Relaxed structures from a DFT study of an O vacancy in amorphous In-Ga-Zn oxide (In:Ga:Zn = 1:2:1)

They can include metastable forms and reference structures, such as a clean host or a free molecule. Learned potentials proposed many of the starting structures, and made any amorphous part.

A periodic cell (Ga36In18O98Zn18, charge +2), relaxed in r2SCAN:
170
Lattice="12.8828 0 0 0 12.8828 0 0 0 12.8828" pbc="T T T"
O 3.681 5.625 0.333
O 3.377 2.689 0.582
Ga 1.233 9.266 0.623
O 12.755 5.227 0.796
O 9.493 6.794 0.796
Zn 4.819 1.325 0.895
Ga 4.623 7.207 0.907
O 10.334 10.005 0.855
In 1.73 6.334 0.969
O 6.407 6.632 1.132
In 11.095 8.105 1.136
O 8.783 2.031 1.205
Ga 9.386 3.811 1.242
In 8.392 10.514 1.424
Zn 12.298 0.994 1.468
Ga 6.227 4.76 1.478
O 6.861 11.91 1.463
Ga 2.367 12.059 1.523
Ga 5.223 11.126 1.591
O 0.314 8.104 1.75
O 2.297 10.249 1.732
O 4.086 12.569 1.949
O 3.174 7.55 1.99
O 7.944 4.637 2.102
Zn 3.278 3.785 2.32
Zn 8.171 6.802 2.273
O 1.056 0.145 2.355
O 5.957 1.891 2.362
O 5.147 9.518 2.426
O 10.691 3.873 2.535
Ga 12.567 4.393 2.511
Ga 7.728 1.512 2.644
O 1.728 4.926 2.633
O 7.856 8.772 2.702
O 4.975 4.727 2.868
O 12.851 2.554 2.952
Zn 3.322 9.136 3.067
O 11.156 0.293 3.22
O 11.091 8.056 3.278
O 9.603 10.756 3.301
Ga 12.838 8.572 3.546
Ga 1.418 1.601 3.594
O 3.064 2.321 3.614
O 7.956 0.107 3.845
Ga 6.32 8.947 3.804
Zn 12.732 12.105 3.795
Zn 4.812 1.62 3.891
In 10.735 2.284 3.974
O 12.373 5.454 4.046
O 8.871 6.442 4.025
O 8.515 2.612 4.067
Zn 8.298 4.507 4.185
In 9.444 8.94 4.249
O 0.209 10.295 4.162
Ga 9.664 12.286 4.245
Ga 5.137 5.711 4.423
O 5.211 7.56 4.416
In 1.524 5.758 4.549
Zn 10.739 6.148 4.661
O 1.161 7.806 4.716
O 5.955 10.527 4.861
O 0.909 0.498 4.99
O 3.291 9.697 4.972
O 6.677 5.153 5.332
O 7.626 8.689 5.383
O 3.523 5.773 5.46
O 9.981 0.761 5.572
O 5.62 1.994 5.615
In 7.775 1.151 5.704
O 1.454 3.97 5.688
O 3.789 12.673 5.677
O 11.417 2.922 5.843
Ga 4.417 10.964 5.774
O 10.239 7.771 5.921
In 1.293 9.695 5.909
O 9.445 4.972 6.033
O 9.071 11.149 5.96
In 8.169 6.708 6.082
Ga 7.337 10.526 6.074
In 3.913 7.836 6.162
Ga 2.037 0.261 6.41
Zn 6.458 3.63 6.588
Ga 0.055 3.509 6.729
O 6.519 12.503 6.674
In 3.147 3.741 6.828
Ga 4.86 0.849 6.916
Ga 11.269 1.226 6.939
O 12.449 9.588 7.043
O 3.027 1.615 7.278
O 7.813 2.486 7.311
O 1.586 11.535 7.275
O 0.248 1.721 7.395
Ga 10.156 3.996 7.382
Ga 10.988 8.551 7.366
O 2.493 8.784 7.383
O 4.94 4.073 7.624
O 5.356 7.312 7.559
O 11.21 12.376 7.621
O 11.967 4.757 7.716
O 4.581 10.68 7.651
Ga 9.62 11.426 7.721
O 7.259 10.01 7.851
O 8.016 7.108 8.149
O 10.377 2.295 8.159
Ga 6.644 8.374 8.357
In 12.676 11.19 8.402
O 1.885 3.967 8.541
O 10.176 9.826 8.469
Zn 5.306 5.614 8.645
Ga 3.098 10.108 8.608
In 6.307 11.742 8.681
O 5.242 0.735 8.799
O 11.219 7.425 8.841
O 8.525 12.432 8.885
In 8.605 1.697 9.111
O 9.456 4.532 9.072
Ga 12.18 5.904 9.14
In 1.271 1.947 9.186
Ga 8.364 5.917 9.524
O 0.999 6.539 9.63
Ga 2.291 5.182 9.851
O 6.732 5.181 9.951
O 3.916 6.014 9.984
O 3.016 8.754 9.969
O 0.239 9.662 9.992
O 2.852 11.38 9.977
O 0.025 12.796 10.048
O 5.953 8.513 10.052
Ga 4.489 1.535 10.286
O 12.548 2.67 10.347
Zn 10.531 3.506 10.393
Ga 1.328 8.187 10.446
In 10.964 8.877 10.362
O 2.666 1.407 10.556
O 4.671 3.335 10.629
Ga 4.358 7.676 10.575
O 6.719 11.149 10.624
Zn 8.747 11.462 10.688
O 7.543 2.243 10.821
O 11.639 5.19 10.764
O 10.156 1.629 10.86
Ga 6.48 3.706 11.017
O 8.923 6.806 11.022
O 10.538 10.781 10.957
In 1.111 11.425 11.153
Ga 11.917 1.085 11.26
O 2.067 4.365 11.488
Zn 3.898 11.93 11.523
Ga 6.098 9.615 11.668
O 5.089 0.651 11.874
In 0.061 3.983 12.014
Ga 10.356 6.055 12.011
O 11.439 7.644 11.98
Ga 3.879 4.06 12.234
Zn 8.873 1.347 12.286
O 1.635 7.938 12.272
O 4.867 8.156 12.254
Zn 6.657 12.391 12.329
Zn 2.061 1.597 12.434
O 9.971 4.256 12.449
O 8.589 12.335 12.39
Zn 7.876 7.446 12.584
O 7.625 9.315 12.629
O 4.994 10.825 12.623
Ga 11.172 11.159 12.647
O 2.26 12.485 12.605
O 0.094 10.484 12.715
O 11.525 0.039 12.8
O 0.197 2.036 12.807
O 5.861 3.965 12.771

A periodic cell (Ga36In18O98Zn18, charge +2), relaxed in HSE06:
170
Lattice="12.8828 0 0 0 12.8828 0 0 0 12.8828" pbc="T T T"
O 3.657 5.614 0.334
O 3.377 2.686 0.573
Ga 1.213 9.274 0.613
O 12.788 5.212 0.808
O 9.497 6.816 0.8
Zn 4.814 1.322 0.886
Ga 4.615 7.183 0.891
O 10.331 10.039 0.883
In 1.727 6.346 0.986
O 6.398 6.625 1.131
In 11.079 8.136 1.129
O 8.786 2.044 1.206
Ga 9.402 3.812 1.254
In 8.379 10.48 1.447
O 6.873 11.879 1.447
Zn 12.319 1.001 1.461
Ga 6.234 4.759 1.472
Ga 2.367 12.056 1.51
Ga 5.23 11.123 1.579
O 0.295 8.121 1.742
O 2.28 10.25 1.72
O 4.086 12.558 1.918
O 3.178 7.554 1.975
O 7.951 4.641 2.094
O 5.97 1.889 2.346
Zn 3.28 3.8 2.316
Zn 8.185 6.788 2.28
O 1.066 0.141 2.353
O 10.708 3.853 2.542
Ga 12.578 4.39 2.522
O 5.148 9.547 2.456
Ga 7.739 1.533 2.649
O 1.737 4.946 2.649
O 7.849 8.754 2.715
O 12.868 2.55 2.943
O 4.989 4.73 2.867
Zn 3.324 9.146 3.052
O 11.156 0.288 3.249
O 11.088 8.079 3.263
O 9.56 10.746 3.331
Ga 12.83 8.585 3.54
Ga 1.431 1.598 3.581
O 3.071 2.322 3.595
O 7.962 0.129 3.845
Ga 6.32 8.947 3.813
Zn 12.752 12.113 3.809
Zn 4.829 1.654 3.88
In 10.735 2.275 3.976
O 12.381 5.452 4.05
O 8.889 6.434 4.036
O 8.531 2.617 4.068
Zn 8.295 4.508 4.19
In 9.447 8.921 4.247
O 0.218 10.296 4.172
Ga 9.657 12.289 4.246
Ga 5.142 5.716 4.423
O 5.233 7.56 4.429
In 1.524 5.771 4.554
Zn 10.752 6.14 4.687
O 1.137 7.806 4.712
O 5.971 10.502 4.898
O 0.938 0.509 4.987
O 3.299 9.68 4.978
O 6.683 5.156 5.331
O 3.52 5.805 5.434
O 7.655 8.675 5.392
O 9.971 0.76 5.581
O 5.637 1.976 5.604
In 7.781 1.138 5.713
O 1.454 4.016 5.723
O 3.809 12.644 5.68
O 11.426 2.913 5.827
Ga 4.426 10.938 5.789
O 10.258 7.78 5.925
In 1.3 9.678 5.906
O 9.068 11.164 5.98
O 9.454 4.978 6.053
In 8.186 6.703 6.083
Ga 7.362 10.492 6.089
In 3.916 7.828 6.158
Ga 2.073 0.244 6.389
Zn 6.448 3.616 6.577
Ga 0.042 3.52 6.722
O 6.519 12.506 6.686
Ga 4.879 0.832 6.904
Ga 11.262 1.243 6.938
In 3.124 3.715 6.852
O 12.466 9.596 7.048
O 3.045 1.608 7.24
O 7.783 2.458 7.32
O 1.586 11.539 7.254
O 0.236 1.753 7.41
Ga 10.159 4.017 7.41
Ga 11.003 8.565 7.367
O 2.503 8.787 7.373
O 4.92 4.099 7.576
O 5.333 7.329 7.573
O 11.227 12.391 7.617
O 11.965 4.764 7.726
O 4.583 10.673 7.665
Ga 9.639 11.446 7.724
O 7.25 9.997 7.86
O 10.354 2.305 8.142
O 7.997 7.087 8.142
Ga 6.639 8.364 8.362
In 12.698 11.208 8.376
O 10.199 9.845 8.464
O 1.89 3.958 8.561
Zn 5.284 5.613 8.631
Ga 3.109 10.086 8.615
In 6.311 11.739 8.674
O 5.224 0.715 8.794
O 11.236 7.445 8.845
O 8.533 12.44 8.879
In 8.604 1.698 9.107
O 9.462 4.546 9.088
In 1.235 1.969 9.199
Ga 12.175 5.913 9.151
Ga 8.339 5.907 9.526
O 0.998 6.538 9.637
Ga 2.285 5.182 9.859
O 6.714 5.155 9.92
O 3.912 6.002 9.993
O 3.026 8.725 9.957
O 0.254 9.666 9.979
O 2.833 11.34 9.99
O 5.967 8.485 10.063
O 0.007 12.796 10.053
Ga 4.469 1.516 10.275
In 11.018 8.909 10.349
O 12.535 2.683 10.363
Zn 10.508 3.531 10.437
Ga 1.34 8.187 10.444
O 2.646 1.397 10.527
O 4.661 3.31 10.635
Ga 4.368 7.66 10.574
O 6.708 11.128 10.604
Zn 8.743 11.467 10.678
O 7.555 2.269 10.804
O 11.645 5.209 10.779
O 10.154 1.644 10.856
Ga 6.462 3.701 11.005
O 8.878 6.753 11.045
O 10.524 10.77 10.974
In 1.096 11.437 11.144
Ga 11.905 1.095 11.262
O 2.06 4.35 11.482
Zn 3.888 11.91 11.53
Ga 6.104 9.602 11.664
O 5.075 0.636 11.859
In 0.061 3.99 12.021
Ga 10.342 6.073 12.013
O 11.399 7.672 11.976
Ga 3.871 4.053 12.232
Zn 8.858 1.366 12.277
O 1.617 7.945 12.272
O 4.867 8.141 12.251
Zn 6.648 12.364 12.312
Zn 2.061 1.597 12.414
O 8.569 12.367 12.352
O 10.001 4.272 12.473
Zn 7.856 7.435 12.591
O 7.617 9.307 12.641
O 4.998 10.807 12.616
Ga 11.16 11.174 12.649
O 2.247 12.48 12.595
O 0.083 10.488 12.693
O 11.525 0.048 12.8
O 0.201 2.042 12.794
O 5.854 3.989 12.756

A periodic cell (Ga36In18O98Zn18, charge +2), relaxed in r2SCAN:
170
Lattice="12.8828 0 0 0 12.8828 0 0 0 12.8828" pbc="T T T"
O 3.36 2.628 0.523
O 3.584 5.479 0.539
Ga 1.223 9.234 0.629
O 9.403 6.831 0.721
O 12.693 5.191 0.78
Zn 4.763 1.262 0.939
O 10.288 9.958 0.857
In 1.635 6.324 0.977
Ga 4.559 7.091 1.073
In 11.074 8.057 1.134
O 8.885 2.018 1.205
Ga 9.411 3.829 1.244
O 6.758 11.865 1.336
Zn 12.249 0.947 1.428
In 8.367 10.568 1.456
Ga 5.135 11.044 1.495
Ga 2.317 12.044 1.48
Ga 6.138 4.501 1.675
O 0.278 8.084 1.747
O 2.239 10.243 1.749
O 4.05 12.517 1.847
O 6.048 6.407 1.902
O 3.047 7.547 2.027
O 7.933 4.589 2.073
O 6.03 2.079 2.212
Zn 3.12 3.797 2.193
Zn 7.993 6.795 2.156
O 1.003 0.12 2.312
O 5.057 9.502 2.44
Ga 12.528 4.39 2.532
Ga 7.758 1.55 2.608
O 10.645 3.927 2.609
O 1.627 4.929 2.648
O 7.764 8.8 2.646
O 12.797 2.531 2.907
O 4.899 4.341 3.142
Zn 3.242 9.134 3.105
O 11.113 0.261 3.204
O 11.084 8.029 3.264
O 9.55 10.731 3.311
Ga 1.392 1.583 3.53
O 3.024 2.294 3.463
Ga 12.822 8.573 3.549
O 7.936 0.114 3.775
Zn 4.903 2.269 3.83
Ga 6.247 8.937 3.785
Zn 12.707 12.096 3.78
In 10.704 2.256 3.945
O 8.833 6.51 3.932
O 8.478 2.618 4.066
Zn 8.318 4.54 4.13
O 12.35 5.441 4.082
In 9.373 8.856 4.157
O 0.189 10.293 4.156
Ga 9.626 12.268 4.246
Ga 5.125 5.728 4.382
O 5.143 7.573 4.475
In 1.498 5.768 4.562
Zn 10.7 6.162 4.595
O 1.136 7.815 4.733
O 0.874 0.519 4.944
O 5.92 10.515 4.876
O 3.255 9.694 5.011
O 6.674 5.181 5.308
O 7.586 8.673 5.351
O 3.498 5.767 5.478
O 9.95 0.758 5.554
O 5.601 2.077 5.609
In 7.729 1.145 5.668
O 1.461 3.947 5.659
O 3.74 12.65 5.749
O 11.363 2.914 5.823
Ga 4.393 10.961 5.801
O 9.428 4.982 5.933
O 10.192 7.77 5.887
In 1.276 9.724 5.926
In 8.141 6.709 6.038
O 9.008 11.182 5.967
Ga 7.319 10.462 6.062
In 3.871 7.82 6.206
Ga 1.991 0.285 6.375
Zn 6.48 3.67 6.596
Ga 0.04 3.476 6.653
O 6.462 12.55 6.66
In 3.166 3.804 6.812
Ga 4.828 0.873 6.874
Ga 11.244 1.196 6.925
O 12.417 9.597 7.024
O 1.494 11.577 7.209
O 2.981 1.66 7.256
O 7.85 2.502 7.275
Ga 10.131 3.97 7.258
Ga 10.961 8.552 7.315
O 0.224 1.703 7.354
O 2.449 8.775 7.432
O 4.96 4.095 7.643
O 11.158 12.365 7.626
O 11.973 4.716 7.666
O 5.274 7.317 7.654
O 4.592 10.618 7.674
Ga 9.576 11.406 7.729
O 7.236 10 7.858
O 7.96 7.094 8.11
O 10.379 2.295 8.152
Ga 6.601 8.37 8.383
O 10.147 9.797 8.448
In 12.657 11.191 8.383
O 1.921 3.994 8.533
Zn 5.313 5.6 8.714
Ga 3.16 9.998 8.672
In 6.282 11.758 8.666
O 5.228 0.757 8.773
O 11.267 7.402 8.763
O 8.489 12.424 8.898
O 9.465 4.519 8.955
In 8.57 1.7 9.105
In 1.361 1.954 9.089
Ga 12.232 5.89 9.058
Ga 8.396 5.893 9.449
O 1.032 6.522 9.61
Ga 2.301 5.16 9.883
Zn 10.749 3.383 10.016
O 6.784 5.192 9.995
O 3.096 8.664 10.044
O 0.255 9.596 9.975
O 2.83 11.308 9.958
O 12.875 12.701 10.032
O 3.952 5.926 10.119
O 5.964 8.485 10.115
Ga 4.511 1.525 10.288
O 12.631 2.596 10.286
In 11.004 8.8 10.316
O 2.683 1.376 10.511
Ga 1.367 8.15 10.45
O 6.651 11.171 10.64
O 4.704 3.314 10.66
O 11.675 5.115 10.659
Ga 4.416 7.58 10.716
Zn 8.71 11.424 10.699
O 10.2 1.632 10.8
O 7.553 2.251 10.848
O 9.137 6.841 10.842
O 10.468 10.659 10.968
Ga 6.5 3.726 11.077
In 1.092 11.351 11.135
Ga 11.937 1.027 11.221
O 2.044 4.344 11.511
Zn 3.883 11.904 11.495
Ga 6.053 9.604 11.68
O 5.071 0.6 11.867
Ga 10.447 5.969 11.943
In 0.016 3.929 12.001
O 11.475 7.581 11.987
Ga 3.873 4.051 12.241
Zn 8.966 1.379 12.263
Zn 8.329 7.793 12.284
O 1.649 7.904 12.282
Zn 6.697 12.471 12.281
Zn 2.041 1.563 12.37
O 5.067 7.888 12.386
O 8.613 12.372 12.373
O 10.079 4.246 12.493
O 7.627 9.437 12.595
O 4.779 10.612 12.579
Ga 11.144 11.094 12.629
O 2.213 12.453 12.557
O 0.061 10.415 12.696
O 0.164 1.978 12.759
O 5.833 4.097 12.793
O 11.502 12.859 12.758

A periodic cell (Ga36In18O98Zn18, charge +2), relaxed in HSE06:
170
Lattice="12.8828 0 0 0 12.8828 0 0 0 12.8828" pbc="T T T"
O 3.354 2.626 0.523
O 3.573 5.48 0.523
Ga 1.203 9.235 0.625
O 9.408 6.853 0.731
O 12.733 5.17 0.786
Zn 4.765 1.265 0.925
O 10.287 9.982 0.88
In 1.638 6.33 0.99
Ga 4.55 7.088 1.043
In 11.062 8.079 1.131
O 8.877 2.03 1.204
Ga 9.418 3.828 1.26
O 6.782 11.841 1.34
Zn 12.27 0.953 1.423
In 8.359 10.53 1.48
Ga 5.151 11.051 1.501
Ga 2.319 12.04 1.471
Ga 6.147 4.545 1.652
O 0.26 8.093 1.745
O 2.222 10.244 1.738
O 6.067 6.432 1.828
O 4.05 12.511 1.83
O 3.052 7.556 2.003
O 7.934 4.592 2.076
O 6.031 2.045 2.217
Zn 3.135 3.81 2.203
Zn 8.007 6.796 2.166
O 1.017 0.119 2.314
Ga 12.539 4.383 2.537
O 5.06 9.531 2.47
Ga 7.763 1.56 2.612
O 10.661 3.902 2.614
O 1.643 4.946 2.661
O 7.76 8.792 2.669
O 12.814 2.527 2.903
O 4.924 4.367 3.125
Zn 3.244 9.144 3.09
O 11.117 0.261 3.237
O 11.079 8.05 3.258
O 9.523 10.725 3.336
Ga 1.404 1.583 3.524
O 3.027 2.31 3.473
Ga 12.814 8.581 3.548
O 7.944 0.13 3.784
Zn 4.909 2.249 3.818
Ga 6.244 8.932 3.799
Zn 12.728 12.104 3.796
O 8.843 6.506 3.944
In 10.701 2.25 3.954
O 8.491 2.618 4.066
Zn 8.313 4.538 4.137
O 12.356 5.444 4.073
In 9.377 8.85 4.165
O 0.196 10.291 4.169
Ga 9.622 12.273 4.249
Ga 5.124 5.716 4.409
O 5.157 7.559 4.477
In 1.494 5.775 4.565
Zn 10.711 6.168 4.604
O 1.122 7.812 4.728
O 0.904 0.528 4.945
O 5.931 10.49 4.912
O 3.262 9.68 5.018
O 6.682 5.181 5.319
O 7.606 8.658 5.361
O 3.492 5.78 5.471
O 9.941 0.76 5.566
O 5.608 2.06 5.599
In 7.732 1.134 5.673
O 1.454 3.985 5.688
O 11.366 2.912 5.82
Ga 4.399 10.941 5.817
O 3.759 12.632 5.753
O 9.438 4.987 5.942
O 10.207 7.781 5.895
In 1.28 9.708 5.926
In 8.16 6.704 6.039
O 9.005 11.188 5.981
Ga 7.341 10.432 6.076
In 3.873 7.814 6.199
Ga 2.022 0.271 6.364
Zn 6.469 3.65 6.591
Ga 0.031 3.484 6.655
O 6.463 12.555 6.672
In 3.147 3.789 6.823
Ga 4.844 0.863 6.87
Ga 11.237 1.211 6.929
O 12.434 9.603 7.037
O 2.989 1.657 7.234
O 1.5 11.576 7.196
O 7.822 2.472 7.283
Ga 10.143 3.988 7.268
Ga 10.972 8.566 7.323
O 0.213 1.728 7.369
O 2.461 8.775 7.42
O 4.94 4.11 7.607
O 11.174 12.377 7.618
O 11.972 4.724 7.676
O 5.26 7.33 7.654
O 4.587 10.622 7.689
Ga 9.593 11.424 7.727
O 7.227 9.988 7.864
O 10.362 2.308 8.143
O 7.944 7.073 8.102
Ga 6.599 8.359 8.383
O 10.164 9.817 8.447
In 12.673 11.21 8.364
O 1.924 3.99 8.541
Zn 5.298 5.599 8.696
Ga 3.158 9.989 8.674
In 6.285 11.753 8.657
O 5.214 0.74 8.772
O 11.274 7.421 8.775
O 8.496 12.434 8.887
O 9.47 4.529 8.954
In 8.567 1.701 9.097
In 1.347 1.978 9.091
Ga 12.221 5.899 9.07
Ga 8.378 5.879 9.447
O 1.025 6.519 9.619
Ga 2.294 5.162 9.886
Zn 10.749 3.387 10.015
O 6.767 5.174 9.971
O 3.091 8.649 10.033
O 0.262 9.595 9.973
O 2.811 11.278 9.974
O 12.85 12.682 10.038
O 3.942 5.927 10.105
O 5.973 8.465 10.116
Ga 4.497 1.512 10.282
O 12.629 2.597 10.29
In 11.046 8.829 10.312
O 2.668 1.368 10.487
Ga 1.368 8.149 10.454
O 6.647 11.15 10.616
O 4.694 3.296 10.667
O 11.677 5.118 10.669
Ga 4.416 7.575 10.696
Zn 8.711 11.438 10.685
O 10.201 1.645 10.797
O 7.559 2.275 10.824
O 9.103 6.796 10.856
O 10.451 10.642 10.99
Ga 6.483 3.724 11.066
In 1.075 11.354 11.133
Ga 11.927 1.03 11.222
O 2.04 4.33 11.5
Zn 3.87 11.89 11.504
Ga 6.058 9.593 11.674
O 5.061 0.59 11.855
Ga 10.435 5.975 11.94
In 0.018 3.93 12.002
O 11.437 7.597 11.984
Zn 8.941 1.402 12.249
Ga 3.863 4.04 12.243
Zn 8.325 7.783 12.277
O 1.627 7.904 12.285
Zn 6.68 12.426 12.274
O 8.592 12.405 12.332
Zn 2.041 1.56 12.354
O 5.032 7.908 12.367
O 10.098 4.264 12.523
O 7.618 9.422 12.606
O 4.816 10.63 12.582
Ga 11.133 11.104 12.633
O 2.201 12.446 12.552
O 0.165 1.981 12.743
O 0.05 10.414 12.682
O 5.827 4.091 12.787
O 11.507 12.862 12.76

A periodic cell (Ga36In18O98Zn18), relaxed in r2SCAN:
170
Lattice="12.8828 0 0 0 12.8828 0 0 0 12.8828" pbc="T T T"
O 11.313 0.085 0.121
O 3.627 5.579 0.336
O 3.319 2.641 0.564
Ga 1.204 9.259 0.604
O 12.693 5.259 0.835
Ga 4.608 7.138 0.842
Zn 4.881 1.384 0.858
O 9.475 6.743 0.867
In 1.693 6.345 0.99
O 10.366 10.007 0.977
O 6.386 6.578 1.101
O 8.702 1.975 1.192
In 11.057 8.068 1.194
Ga 9.355 3.731 1.277
O 7.096 11.921 1.363
Ga 2.439 12.033 1.428
Zn 12.278 0.989 1.539
Ga 6.219 4.717 1.482
Ga 5.39 11.192 1.548
O 2.345 10.227 1.64
In 8.401 10.317 1.576
O 0.295 8.109 1.763
O 4.159 12.564 1.818
O 3.207 7.512 1.971
O 7.921 4.596 2.131
O 1.135 0.142 2.267
Zn 3.282 3.818 2.304
Zn 8.19 6.72 2.345
O 5.277 9.618 2.447
O 5.911 1.794 2.454
Ga 12.501 4.413 2.534
O 10.636 3.852 2.598
O 1.695 4.939 2.641
Ga 7.696 1.436 2.669
O 12.822 2.563 2.83
O 4.959 4.744 2.843
O 7.906 8.665 2.819
Zn 3.419 9.148 2.906
O 11.157 0.263 3.309
O 11.05 8.017 3.328
Ga 1.443 1.671 3.434
O 9.587 10.702 3.417
O 3.07 2.4 3.594
Ga 12.788 8.562 3.559
O 7.969 0.058 3.898
Zn 4.668 1.301 3.925
Ga 6.373 8.972 3.875
Zn 12.811 12.138 3.88
In 10.74 2.251 4.032
O 8.52 2.561 4.083
O 12.348 5.415 4.106
O 8.841 6.38 4.108
O 0.19 10.284 4.103
Zn 8.281 4.448 4.255
Ga 9.678 12.253 4.325
Ga 5.122 5.691 4.413
O 5.319 7.536 4.384
In 9.46 8.924 4.418
In 1.523 5.734 4.581
O 1.084 7.768 4.741
O 3.573 12.676 4.741
Zn 10.713 6.085 4.787
O 3.323 9.607 4.788
O 0.778 0.773 4.881
O 5.983 10.575 4.866
O 6.626 5.077 5.346
O 3.511 5.883 5.394
Ga 4.284 11.102 5.352
O 7.609 8.714 5.494
O 9.983 0.716 5.664
In 7.775 1.153 5.738
O 5.602 1.77 5.683
O 1.439 4.005 5.791
In 1.373 9.62 5.821
O 11.38 2.931 5.893
Ga 2.148 0.207 5.976
O 10.248 7.73 6.006
O 9.41 4.97 6.1
In 8.074 6.68 6.124
In 4.03 7.881 6.096
O 9.092 11.077 6.074
Ga 7.272 10.649 6.196
O 1.303 11.587 6.529
Zn 6.316 3.516 6.577
Ga 0.014 3.533 6.805
O 6.722 12.474 6.821
In 3.073 3.474 6.915
Ga 4.92 0.573 7.047
Ga 11.288 1.2 7.008
O 3.121 1.37 7.06
O 12.578 9.374 7.099
O 4.208 11.601 7.148
O 7.857 2.598 7.267
O 2.859 9.089 7.333
Ga 10.089 3.944 7.43
O 0.202 1.773 7.472
O 5.418 7.255 7.509
Ga 11 8.52 7.452
O 4.836 4.085 7.593
O 11.325 12.331 7.693
O 11.897 4.77 7.771
Ga 9.691 11.466 7.806
O 6.874 10.017 7.883
O 10.346 2.249 8.211
O 8.05 7.135 8.193
In 0.044 11.133 8.182
Ga 6.624 8.318 8.424
O 10.145 9.818 8.509
O 1.85 3.836 8.623
Zn 5.168 5.627 8.633
Ga 3.287 10.448 8.591
O 5.446 0.9 8.857
O 11.096 7.419 8.945
O 8.599 12.494 8.948
In 6.362 11.768 8.957
In 8.513 1.763 9.101
O 9.394 4.497 9.124
Ga 12.088 5.919 9.2
O 1.841 11.464 9.177
In 1.043 1.835 9.349
Ga 8.304 5.895 9.544
O 0.941 6.538 9.597
Ga 2.226 5.169 9.837
O 4.532 11.098 9.8
O 6.622 5.237 9.906
O 3.785 6.146 9.934
O 2.875 8.955 10.039
O 5.953 8.422 10.121
O 0.043 9.587 10.101
O 12.81 0.12 10.317
Ga 4.497 1.559 10.293
O 12.381 2.774 10.437
Ga 1.241 8.202 10.429
In 10.869 8.991 10.417
O 2.669 1.364 10.505
Zn 10.416 3.527 10.521
O 4.578 3.39 10.622
Ga 4.22 7.829 10.572
O 7.514 2.421 10.785
O 11.581 5.255 10.841
O 7.113 11.03 10.779
Zn 8.88 11.929 10.914
O 10.043 1.64 10.997
Ga 6.38 3.799 11.007
O 8.802 6.676 11.113
O 10.465 10.895 11.143
In 0.999 11.413 11.066
Ga 11.789 1.16 11.464
O 1.992 4.387 11.498
Zn 4.022 11.886 11.47
Ga 6.191 9.595 11.68
O 5.127 0.694 11.864
O 11.301 7.711 12.022
In 0 4.002 12.071
Ga 10.306 6.064 12.064
Zn 8.578 1.256 12.235
Ga 3.776 4.022 12.235
O 1.551 7.899 12.277
O 4.778 8.209 12.274
Zn 6.816 12.447 12.257
Zn 2.049 1.496 12.385
O 9.997 4.237 12.524
O 2.347 12.35 12.452
Zn 7.787 7.32 12.646
O 5.177 10.872 12.622
O 0.199 1.995 12.813
O 5.803 3.914 12.792
O 7.601 9.185 12.795
O 0.119 10.57 12.779
Ga 11.223 11.174 12.796
